Relaxed structures from a DFT study of these cases:
- a Ga dangling bond (backed by two Sb and one O) with added H near the interface of Al2O3 on Ga-terminated GaSb(001)
- a Ga dangling bond (backed by two Sb and one O) near the interface of Al2O3 on Ga-terminated GaSb(001)

They can include metastable forms and reference structures, such as a clean host or a free molecule. Learned potentials proposed many of the starting structures, and made any amorphous part.

A periodic cell (Al62Ga48HO104Sb40, charge -1), relaxed in r2SCAN:
255
Lattice="12.2634 0 0 0 12.2634 0 -0.6517 0.1208 28.6474" pbc="T T T"
Ga 0.922 3.004 0.014
O 9.07 8.472 0.029
Ga 2.759 6.538 0.326
Ga 5.934 2.767 0.355
Ga 0.247 8.497 0.357
Ga 7.211 9.102 0.398
Ga 8.487 6.591 0.49
H 7.181 7.508 1.09
Sb 10.751 1.853 1.391
Sb 4.578 7.944 1.659
Sb 4.237 1.357 1.752
Sb 7.445 4.461 1.808
Sb 1.372 10.557 1.753
Sb 7.972 11.112 1.759
Sb 1.639 4.692 1.882
Sb 10.679 7.364 1.918
Ga 11.984 12.224 3.07
Ga 9.194 3.064 3.241
Ga 5.829 6.148 3.211
Ga 6.03 12.16 3.212
Ga 3.019 9.187 3.346
Ga 9.169 9.213 3.267
Ga 3.039 3.026 3.409
Ga -0.059 5.982 3.492
Sb 1.325 1.473 4.728
Sb 7.579 1.504 4.721
Sb 7.537 7.623 4.726
Sb 10.647 10.735 4.828
Sb 10.618 4.504 4.949
Sb 4.53 4.596 4.899
Sb 1.499 7.636 4.863
Sb 4.523 10.719 4.868
Ga 6.118 3.038 6.318
Ga 9.053 6.146 6.346
Ga -0.043 9.211 6.323
Ga 2.937 12.262 6.316
Ga 9.077 12.259 6.325
Ga -0.103 2.963 6.437
Ga 2.974 6.096 6.421
Ga 6.056 9.129 6.37
Sb 4.514 1.546 7.814
Sb 10.668 7.678 7.816
Sb 1.436 4.566 7.928
Sb 7.581 4.56 7.897
Sb 4.507 7.601 7.945
Sb 1.444 10.721 7.89
Sb 7.586 10.714 7.876
Sb 10.595 1.466 7.951
Ga 3.021 3.04 9.42
Ga -0.111 6.153 9.416
Ga 2.92 9.139 9.43
Ga 9.185 9.207 9.373
Ga 6.038 12.282 9.372
Ga 9.105 3.067 9.478
Ga 6.004 6.002 9.463
Ga -0.074 12.238 9.461
Sb 7.675 7.568 10.777
Sb 4.468 10.736 10.82
Sb 1.475 1.54 10.944
Sb 7.523 1.561 11.001
Sb 10.671 4.616 10.97
Sb 10.683 10.701 11.008
Sb 4.499 4.48 11.079
Sb 1.378 7.646 11.051
Ga 6.114 9.16 12.094
Ga 9.153 0.055 12.448
Ga 3.046 12.288 12.449
Ga 0.052 3.184 12.495
Ga 9.096 6.122 12.486
Ga 2.872 6.006 12.552
Ga -0.126 9.202 12.686
Ga 5.958 2.909 12.762
Sb 4.699 7.608 13.624
Sb 7.486 10.687 13.689
Sb 10.714 1.646 13.941
Sb 7.63 4.631 14.108
Sb 1.483 10.861 14.08
Sb 10.435 7.683 14.199
Sb 4.281 1.424 14.286
Sb 1.537 4.473 14.288
Ga 3.425 9.338 15.063
Ga 5.706 11.703 15.329
Ga 11.898 5.892 15.484
Ga 6.28 6.47 15.529
Ga 8.467 9.063 15.472
Ga 0.065 0.372 15.574
Ga 9.478 3.353 15.561
O 2.372 7.926 15.998
O 4.845 10.125 16.073
O 6.942 8.19 16.236
O 5.998 2.959 16.302
O 10.778 4.593 16.309
O 4.421 5.64 16.287
O -0.36 9.472 16.382
O 6.973 0.095 16.587
Ga 2.596 2.473 16.57
O 1.103 1.305 16.766
Al 0.859 8.358 16.821
O 9.007 10.268 16.911
O 8.757 2.334 16.956
Al 3.386 6.835 16.991
Al 7.049 1.817 17.073
Al 5.401 4.362 17.081
O 11.242 12.184 17.102
O 0.321 6.714 17.173
Al 10.761 10.499 17.172
O 6.704 5.563 17.288
Al 5.773 9.009 17.369
O 4.239 8.193 17.812
O 11.238 2.494 17.914
Al 11.472 4.187 17.884
Al 7.817 11.268 17.866
O 6.201 10.536 18.252
Al 0.07 0.997 18.382
O 1.56 8.934 18.376
Al 9.706 1.722 18.463
O 0.928 4.302 18.463
O 9.063 6.939 18.516
O 4.584 3.903 18.62
O 2.723 6.25 18.571
Al 7.445 6.443 18.598
O 8.497 0.356 18.733
O 6.373 1.838 18.722
Al 0.774 6.092 18.849
O 4.023 0.454 18.896
O 6.524 7.956 18.88
O 11.102 10.116 18.875
O 1.078 11.73 18.878
Al 4.689 2.132 19.094
O 11.206 5.453 19.08
Al 3.173 8.705 19.111
Al 0.566 10.133 19.205
O 1.497 1.758 19.442
Al 5.116 11.315 19.465
Al 3.674 5.072 19.553
O 3.556 10.349 19.648
Al 2.435 0.232 19.709
O 8.786 2.706 19.66
O 8.312 10.099 19.702
O 10.96 1.042 19.764
Al 10.167 6.65 19.768
Al 1.139 3.372 19.953
Al 7.574 1.304 20.075
O 7.393 5.422 20.105
Al 9.95 9.894 20.145
Al 6.998 9.017 20.168
O 0.739 6.985 20.34
O 2.582 4.199 20.626
O 10.173 8.243 20.61
O 6.075 0.181 20.665
O 4.739 5.946 20.676
O 4.161 2.204 20.803
O 5.724 10.052 20.778
Al 8.031 3.88 20.928
O 3.25 8.248 20.894
O 0.79 9.716 20.861
O 6.866 2.597 21.243
O -0.069 3.563 21.203
Al 10.271 1.796 21.254
O 8.81 0.701 21.448
O 2.665 11.785 21.404
Al 6.447 6.134 21.529
O 10.351 6.066 21.568
Al 3.381 10.091 21.568
O 7.13 7.891 21.659
Al 1.306 7.983 21.658
O 10.49 10.609 21.735
O 9.547 3.447 21.827
Al 5.492 1.816 21.903
Al 3.82 6.857 21.891
Al 3.037 3.114 22.026
Al 10.917 4.487 21.977
Al 6.162 11.282 22.069
O 1.764 1.848 22.227
Al 10.508 7.684 22.224
Al -0.097 10.185 22.302
O 7.3 4.885 22.465
Al 9.18 11.618 22.46
O 7.754 10.524 22.584
O 11.352 1.58 22.706
O 2.279 6.638 22.696
O -0.229 8.387 22.722
Al 1.977 0.261 22.837
O 2.183 9.337 22.826
O 4.648 10.609 22.87
O 5.169 6.561 22.998
O 6.124 0.62 23.105
O 4.482 2.821 23.13
Al 0.437 2.852 23.052
Al 7.67 8.805 23.132
O 1.959 3.955 23.263
O 0.497 11.569 23.29
O 9.27 8.006 23.465
O 11.592 4.28 23.569
Al 7.796 4.41 24.043
O 9.854 12.136 23.967
O 3.276 0.463 24.083
Al 2.067 5.492 24.089
Al 11.581 0.478 24.16
Al 4.226 11.255 24.433
Al 1.928 9.112 24.534
Al 6.925 1.276 24.561
Al 3.982 2.04 24.614
O 8.053 2.711 24.59
O 9.162 5.33 24.618
Al 5.075 5.891 24.614
O 6.896 9.012 24.688
O 0.501 1.802 24.754
Al 9.479 7.005 24.964
O 6.439 4.9 25.138
O 3.565 5.13 25.052
Al 11.337 4.964 25.177
O 2.973 10.327 25.199
O 7.612 12.1 25.2
O 0.804 5.592 25.303
O 2.31 7.575 25.311
O 0.381 9.121 25.412
O 5.44 1.625 25.521
O 11.072 6.776 25.574
Al 9.395 12.002 25.728
O 5.133 7.222 25.762
Al 6.994 10.471 25.826
O 5.345 11.299 25.804
O 11.277 11.813 25.811
O 2.99 2.644 25.89
Al 0.513 7.289 26.034
Al 9.17 2.944 26.107
O 10.729 3.688 26.205
O 8.611 7.826 26.182
Al 1.282 2.319 26.264
Al 6.76 7.799 26.305
Al -0.152 10.44 26.5
O 8.743 10.517 26.477
Al 3.576 7.49 26.579
O 9.193 1.262 26.699
Al 3.171 4.358 26.734
Al 5.158 0.484 26.912
Al 6.554 4.642 26.953
Al 3.001 10.491 26.974
O 7.882 3.481 27.243
O 1.405 3.844 27.247
O 6.411 9.304 27.167
Al 9.278 9.081 27.277
O 1.322 10.955 27.304
O 4.921 3.986 27.431
O 6.958 6.312 27.437
O 3.102 6.032 27.494
O 3.467 8.937 27.485
O 10.993 9.455 27.514
O 3.612 12.097 27.529
O 0.842 1.463 27.792
O 0.682 7.459 27.872
O 6.225 1.292 28.096
Ga 8.102 1.659 28.257
Ga 1.858 12.377 28.642

A periodic cell (Al62Ga48HO104Sb40, net moment 1 μB), relaxed in r2SCAN:
255
Lattice="12.2634 0 0 0 12.2634 0 -0.6517 0.1208 28.6474" pbc="T T T"
Ga 0.924 3.012 0.021
O 9.072 8.47 0.032
Ga 2.508 12.255 0
Ga 2.766 6.551 0.323
Ga 5.934 2.773 0.359
Ga 0.247 8.499 0.361
Ga 7.215 9.106 0.395
Ga 8.481 6.594 0.489
H 7.17 7.514 1.081
Sb 10.751 1.864 1.399
Sb 4.574 7.96 1.664
Sb 4.235 1.367 1.757
Sb 7.438 4.472 1.815
Sb 1.361 10.565 1.759
Sb 7.97 11.119 1.758
Sb 1.641 4.709 1.882
Sb 10.676 7.369 1.921
Ga 11.973 12.234 3.07
Ga 9.189 3.076 3.241
Ga 5.823 6.161 3.211
Ga 6.026 12.17 3.209
Ga 3.009 9.197 3.348
Ga 9.169 9.222 3.263
Ga 3.034 3.041 3.406
Ga -0.059 5.993 3.493
Sb 1.317 1.488 4.725
Sb 7.572 1.517 4.724
Sb 7.531 7.638 4.726
Sb 10.636 10.747 4.833
Sb 10.615 4.516 4.948
Sb 4.519 4.615 4.902
Sb 1.49 7.651 4.871
Sb 4.514 10.732 4.865
Ga 6.104 3.052 6.311
Ga 9.05 6.16 6.334
Ga -0.053 9.228 6.324
Ga 2.924 12.277 6.302
Ga 9.066 12.271 6.326
Ga -0.11 2.972 6.429
Ga 2.965 6.114 6.426
Ga 6.047 9.146 6.362
Sb 4.498 1.556 7.808
Sb 10.658 7.691 7.816
Sb 1.426 4.574 7.926
Sb 7.571 4.578 7.884
Sb 4.495 7.631 7.949
Sb 1.432 10.744 7.891
Sb 7.57 10.729 7.881
Sb 10.589 1.479 7.952
Ga 3.004 3.042 9.411
Ga 6.004 6.033 9.441
Ga -0.123 6.159 9.401
Ga 2.906 9.171 9.429
Ga 9.172 9.219 9.365
Ga 6.013 12.296 9.365
Ga 9.084 3.079 9.456
Ga -0.09 12.248 9.464
Sb 7.655 7.597 10.782
Sb 4.446 10.769 10.847
Sb 1.456 1.558 10.958
Sb 7.507 1.572 10.988
Sb 4.501 4.495 11.048
Sb 10.63 4.642 10.953
Sb 1.363 7.658 11.033
Sb 10.662 10.709 11.01
Ga 6.099 9.187 12.104
Ga 9.125 0.066 12.438
Ga -0.032 3.171 12.463
Ga 2.926 6.061 12.495
Ga 9.076 6.151 12.48
Ga 2.988 12.29 12.476
Ga 6.002 2.995 12.726
Ga -0.142 9.198 12.667
Sb 4.715 7.617 13.647
Sb 7.47 10.704 13.71
Sb 10.678 1.628 13.953
Sb 7.647 4.653 14.132
Sb 1.461 10.823 14.091
Sb 1.403 4.625 14.2
Sb 10.402 7.717 14.199
Sb 4.394 1.392 14.268
Ga 3.414 9.318 15.086
Ga 2.051 2.227 15.321
Ga 5.727 11.652 15.413
Ga 8.449 9.074 15.489
Ga 0.028 0.313 15.56
Ga 9.473 3.341 15.583
Ga 11.79 5.954 15.557
Ga 6.274 6.458 15.55
O 2.365 7.904 16.008
O 4.826 10.105 16.112
O 5.967 2.909 16.317
O 10.763 4.582 16.342
O 4.39 5.594 16.28
O 6.936 8.175 16.254
O -0.361 9.456 16.384
O 6.969 0.075 16.653
O 1.15 1.332 16.691
Al 0.861 8.352 16.838
O 9.014 10.264 16.925
O 8.756 2.333 16.979
Al 3.378 6.807 16.998
Al 7.056 1.804 17.106
Al 5.38 4.328 17.076
O 11.277 12.168 17.113
O 0.298 6.716 17.196
Al 10.768 10.485 17.181
O 6.66 5.539 17.321
Al 5.773 8.977 17.402
O 4.237 8.158 17.823
O 11.256 2.465 17.888
Al 11.482 4.161 17.907
Al 7.839 11.227 17.943
O 6.2 10.508 18.268
Al 0.097 1 18.387
O 1.566 8.934 18.379
Al 9.726 1.712 18.482
O 4.427 3.79 18.522
O 0.932 4.282 18.477
O 9.061 6.903 18.504
O 2.707 6.214 18.563
Al 7.441 6.421 18.613
O 8.516 0.354 18.753
O 6.414 1.888 18.761
O 1.1 11.723 18.839
O 4.052 0.467 18.895
Al 0.768 6.072 18.867
O 6.528 7.94 18.895
O 11.107 10.115 18.884
O 11.207 5.436 19.091
Al 3.177 8.71 19.115
Al 4.736 2.106 19.163
Al 0.573 10.137 19.207
O 1.519 1.74 19.43
Al 3.645 5.021 19.53
Al 5.128 11.309 19.474
O 3.558 10.359 19.637
Al 2.456 0.21 19.691
O 8.835 2.7 19.695
O 8.31 10.097 19.675
O 10.99 1.042 19.769
Al 10.161 6.636 19.768
Al 1.142 3.343 19.966
Al 7.603 1.3 20.108
O 7.397 5.405 20.116
Al 9.949 9.891 20.15
Al 6.993 9.011 20.181
O 0.741 6.99 20.341
O 6.112 0.165 20.648
O 2.575 4.179 20.641
O 4.732 5.893 20.643
O 10.148 8.235 20.605
O 4.191 2.215 20.845
O 5.713 10.044 20.791
O 3.269 8.24 20.884
O 0.799 9.725 20.862
Al 8.053 3.881 20.956
O -0.081 3.543 21.201
Al 10.292 1.808 21.261
O 6.89 2.597 21.265
O 2.68 11.783 21.398
O 8.834 0.701 21.459
Al 6.444 6.119 21.535
O 10.36 6.063 21.567
Al 3.404 10.086 21.576
O 7.13 7.885 21.662
Al 1.311 7.983 21.664
O 10.491 10.603 21.733
O 9.554 3.449 21.866
Al 3.812 6.82 21.858
Al 5.512 1.862 21.961
Al 10.928 4.487 21.992
Al 3.039 3.121 22.054
Al 6.171 11.29 22.074
O 1.771 1.851 22.229
Al 10.509 7.684 22.221
Al -0.093 10.189 22.302
O 7.311 4.883 22.475
Al 9.191 11.617 22.472
O 7.764 10.521 22.568
O 11.363 1.576 22.718
O 2.278 6.628 22.685
O -0.227 8.391 22.714
Al 1.991 0.26 22.832
O 2.2 9.328 22.822
O 4.659 10.622 22.879
O 5.161 6.528 22.971
O 6.139 0.63 23.109
Al 0.443 2.845 23.073
Al 7.675 8.804 23.134
O 4.491 2.848 23.165
O 1.961 3.955 23.28
O 0.511 11.567 23.29
O 9.275 8.006 23.463
O 11.607 4.282 23.578
O 9.87 12.123 23.977
O 3.288 0.471 24.081
Al 7.812 4.408 24.052
Al 2.07 5.5 24.099
Al 11.594 0.473 24.171
Al 4.233 11.262 24.444
Al 1.938 9.114 24.533
Al 6.938 1.275 24.579
Al 3.988 2.043 24.638
O 8.063 2.709 24.601
O 9.178 5.33 24.622
Al 5.08 5.881 24.604
O 6.902 9.018 24.686
O 0.511 1.802 24.764
Al 9.486 7.008 24.966
O 6.448 4.898 25.137
O 3.569 5.13 25.057
Al 11.34 4.967 25.186
O 2.975 10.335 25.201
O 7.624 12.091 25.194
O 0.808 5.595 25.314
O 2.317 7.571 25.299
O 0.391 9.123 25.412
O 5.449 1.621 25.534
O 11.078 6.782 25.579
O 5.14 7.222 25.742
Al 9.405 11.997 25.738
Al 7 10.47 25.831
O 5.351 11.302 25.814
O 11.288 11.814 25.823
O 2.995 2.643 25.909
Al 0.517 7.293 26.037
Al 9.177 2.942 26.121
O 10.737 3.687 26.214
O 8.613 7.827 26.181
Al 1.285 2.321 26.277
Al 6.763 7.797 26.301
Al -0.144 10.438 26.506
O 8.746 10.518 26.49
Al 3.586 7.486 26.567
O 9.193 1.258 26.708
Al 3.175 4.362 26.741
Al 5.161 0.483 26.927
Al 6.558 4.642 26.953
Al 3.006 10.488 26.979
O 6.413 9.3 27.166
O 7.885 3.482 27.252
O 1.408 3.849 27.257
Al 9.282 9.078 27.279
O 1.328 10.951 27.315
O 4.926 3.988 27.434
O 6.958 6.312 27.436
O 3.11 6.038 27.495
O 3.475 8.931 27.476
O 10.998 9.452 27.515
O 3.614 12.095 27.54
O 0.842 1.466 27.804
O 0.688 7.467 27.875
O 6.227 1.295 28.11
Ga 8.103 1.657 28.267

A periodic cell (Al62Ga48HO104Sb40, charge +1), relaxed in r2SCAN:
255
Lattice="12.2634 0 0 0 12.2634 0 -0.6517 0.1208 28.6474" pbc="T T T"
Ga 0.928 2.995 0.04
O 9.066 8.448 0.029
Ga 2.51 12.24 0.001
Ga 2.76 6.538 0.331
Ga 5.936 2.758 0.36
Ga 0.241 8.491 0.366
Ga 7.208 9.09 0.396
Ga 8.479 6.581 0.487
H 7.173 7.501 1.091
Sb 10.757 1.854 1.395
Sb 4.58 7.95 1.658
Sb 7.979 11.107 1.748
Sb 4.239 1.355 1.76
Sb 7.447 4.46 1.814
Sb 1.366 10.555 1.76
Sb 1.648 4.696 1.894
Sb 10.678 7.357 1.923
Ga 11.984 12.23 3.064
Ga 9.205 3.073 3.235
Ga 5.839 6.156 3.205
Ga 6.04 12.166 3.197
Ga 3.023 9.195 3.34
Ga 9.183 9.219 3.254
Ga 3.051 3.034 3.409
Ga -0.046 5.991 3.491
Sb 1.333 1.48 4.725
Sb 7.588 1.51 4.714
Sb 7.549 7.637 4.721
Sb 10.652 10.74 4.828
Sb 10.632 4.511 4.944
Sb 4.54 4.608 4.899
Sb 1.509 7.646 4.863
Sb 4.532 10.729 4.857
Ga 6.125 3.043 6.3
Ga 9.076 6.162 6.322
Ga -0.034 9.22 6.312
Ga 6.071 9.151 6.349
Ga 2.945 12.271 6.294
Ga 9.082 12.267 6.312
Ga -0.09 2.971 6.421
Ga 2.992 6.116 6.41
Sb 4.526 1.543 7.805
Sb 10.684 7.687 7.817
Sb 10.604 1.476 7.938
Sb 1.456 4.576 7.911
Sb 7.593 4.58 7.864
Sb 4.521 7.636 7.935
Sb 1.455 10.732 7.879
Sb 7.595 10.728 7.878
Ga 3.033 3.043 9.385
Ga 9.106 3.087 9.427
Ga 6.046 6.05 9.415
Ga -0.076 6.164 9.39
Ga 2.942 9.178 9.415
Ga 9.194 9.218 9.358
Ga -0.077 12.233 9.434
Ga 6.042 12.289 9.368
Sb 7.683 7.6 10.787
Sb 1.476 1.546 10.912
Sb 10.662 4.642 10.92
Sb 4.486 10.749 10.858
Sb 7.546 1.583 10.977
Sb 4.542 4.506 11.009
Sb 1.409 7.672 11.031
Sb 10.69 10.704 11.004
Ga 6.119 9.154 12.146
Ga 9.15 0.062 12.42
Ga -0.052 3.118 12.404
Ga 2.998 12.282 12.436
Ga 2.998 6.078 12.457
Ga 9.146 6.168 12.46
Ga 6.07 3.054 12.679
Ga -0.087 9.223 12.664
Sb 4.751 7.581 13.723
Sb 7.486 10.728 13.702
Sb 10.699 1.602 13.956
Sb 1.372 4.678 14.054
Sb 7.736 4.672 14.124
Sb 1.511 10.847 14.098
Sb 4.481 1.41 14.162
Sb 10.453 7.739 14.192
Ga 3.431 9.322 15.103
Ga 2.412 2.599 15.269
Ga 5.755 11.671 15.43
Ga 6.471 6.537 15.533
Ga 8.535 9.161 15.494
Ga 0.165 0.427 15.555
Ga 9.516 3.322 15.58
Ga 11.809 5.961 15.573
O 2.357 7.928 15.996
O 4.849 10.123 16.1
O 1.351 1.602 16.308
O 5.945 2.944 16.325
O 10.844 4.531 16.323
O 4.083 5.413 16.282
O 7.03 8.249 16.257
O -0.338 9.495 16.369
O 6.985 0.117 16.652
Al 0.867 8.379 16.835
O 9.087 10.368 16.914
O 8.754 2.382 17.006
Al 5.252 4.346 17.036
Al 3.339 6.787 16.986
Al 7.04 1.846 17.118
O 11.46 12.235 17.136
O 0.321 6.73 17.183
Al 10.844 10.57 17.176
O 6.481 5.641 17.279
Al 5.79 8.989 17.397
O 4.252 8.141 17.777
Al 11.532 4.142 17.907
O 11.271 2.446 17.986
Al 7.854 11.249 17.96
O 6.204 10.535 18.248
O 1.573 8.931 18.384
Al 9.673 1.775 18.529
O 0.969 4.31 18.487
O 9.003 6.793 18.467
Al -0.028 0.947 18.625
O 4.4 3.791 18.551
O 2.7 6.308 18.631
Al 7.361 6.402 18.615
O 8.503 0.389 18.772
O 6.393 1.893 18.768
O 4.026 0.461 18.9
Al 0.758 6.1 18.879
O 6.526 7.961 18.885
O 11.137 10.157 18.879
O 1.092 11.739 18.913
O 11.216 5.448 19.046
Al 3.189 8.631 19.117
Al 4.717 2.107 19.176
Al 0.604 10.127 19.234
O 1.454 1.756 19.435
Al 3.617 5.036 19.546
Al 5.109 11.288 19.475
O 8.326 10.102 19.631
O 3.563 10.302 19.648
Al 2.449 0.26 19.732
O 8.786 2.73 19.734
Al 10.122 6.601 19.73
O 10.902 1.017 19.862
Al 1.122 3.372 19.987
Al 7.56 1.306 20.134
O 7.314 5.386 20.107
Al 9.961 9.889 20.126
Al 7.014 9.014 20.178
O 0.699 6.988 20.364
O 10.122 8.216 20.546
O 6.07 0.176 20.66
O 2.558 4.184 20.667
O 4.702 5.901 20.662
O 5.748 10.051 20.769
O 4.134 2.18 20.85
O 3.24 8.223 20.911
O 0.792 9.713 20.885
Al 7.997 3.89 20.988
O -0.131 3.544 21.192
Al 10.222 1.812 21.349
O 6.836 2.596 21.285
O 2.656 11.78 21.403
O 8.776 0.698 21.504
O 10.306 6.043 21.526
Al 6.405 6.122 21.545
Al 3.341 10.068 21.573
O 7.118 7.874 21.65
Al 1.281 7.963 21.69
O 10.473 10.585 21.721
O 9.501 3.45 21.915
Al 3.784 6.813 21.889
Al 5.466 1.824 21.964
Al 10.888 4.484 22.004
Al 3.009 3.111 22.074
Al 6.148 11.273 22.071
O 1.73 1.843 22.228
Al 10.471 7.669 22.178
Al -0.114 10.17 22.322
O 7.29 4.895 22.48
Al 9.17 11.588 22.477
O 7.744 10.499 22.56
O 2.248 6.612 22.707
O -0.274 8.37 22.705
Al 1.967 0.256 22.845
O 11.324 1.587 22.763
O 2.154 9.315 22.842
O 4.626 10.595 22.856
O 5.142 6.527 22.988
O 6.101 0.601 23.121
Al 0.417 2.842 23.105
Al 7.652 8.787 23.132
O 4.463 2.827 23.167
O 1.935 3.941 23.3
O 0.486 11.563 23.293
O 9.254 7.99 23.44
O 11.591 4.293 23.579
O 9.87 12.077 23.978
O 3.272 0.457 24.082
Al 7.806 4.399 24.052
Al 2.048 5.487 24.124
Al 11.581 0.458 24.195
Al 4.226 11.245 24.43
Al 6.923 1.259 24.576
Al 3.976 2.026 24.649
O 8.048 2.696 24.599
O 9.175 5.327 24.609
Al 5.067 5.867 24.617
Al 1.928 9.098 24.555
O 6.882 9.005 24.684
O 0.505 1.789 24.777
Al 9.476 7.008 24.953
O 6.442 4.887 25.139
O 3.556 5.113 25.067
Al 11.312 4.964 25.194
O 2.974 10.318 25.203
O 7.617 12.073 25.181
O 0.785 5.579 25.336
O 2.302 7.552 25.314
O 0.378 9.112 25.42
O 5.441 1.61 25.538
O 11.06 6.78 25.587
Al 9.391 11.978 25.74
O 5.128 7.206 25.754
Al 6.987 10.455 25.828
O 5.342 11.29 25.806
O 11.277 11.808 25.838
O 2.987 2.628 25.922
Al 9.162 2.921 26.121
Al 0.5 7.28 26.051
O 10.717 3.671 26.207
O 8.6 7.821 26.17
Al 1.278 2.309 26.292
Al 6.752 7.783 26.305
Al -0.153 10.429 26.515
O 8.731 10.504 26.494
Al 3.575 7.471 26.579
O 9.178 1.239 26.707
Al 3.169 4.346 26.755
Al 5.156 0.467 26.928
Al 6.553 4.628 26.956
Al 3.004 10.476 26.981
O 6.401 9.287 27.168
O 7.876 3.464 27.256
O 1.402 3.834 27.273
Al 9.274 9.063 27.277
O 1.325 10.94 27.315
O 4.922 3.975 27.441
O 6.955 6.298 27.438
O 3.103 6.022 27.506
O 3.463 8.918 27.486
O 10.988 9.442 27.522
O 3.612 12.081 27.546
O 0.839 1.451 27.817
O 0.679 7.455 27.887
O 6.222 1.277 28.113
Ga 8.098 1.638 28.269
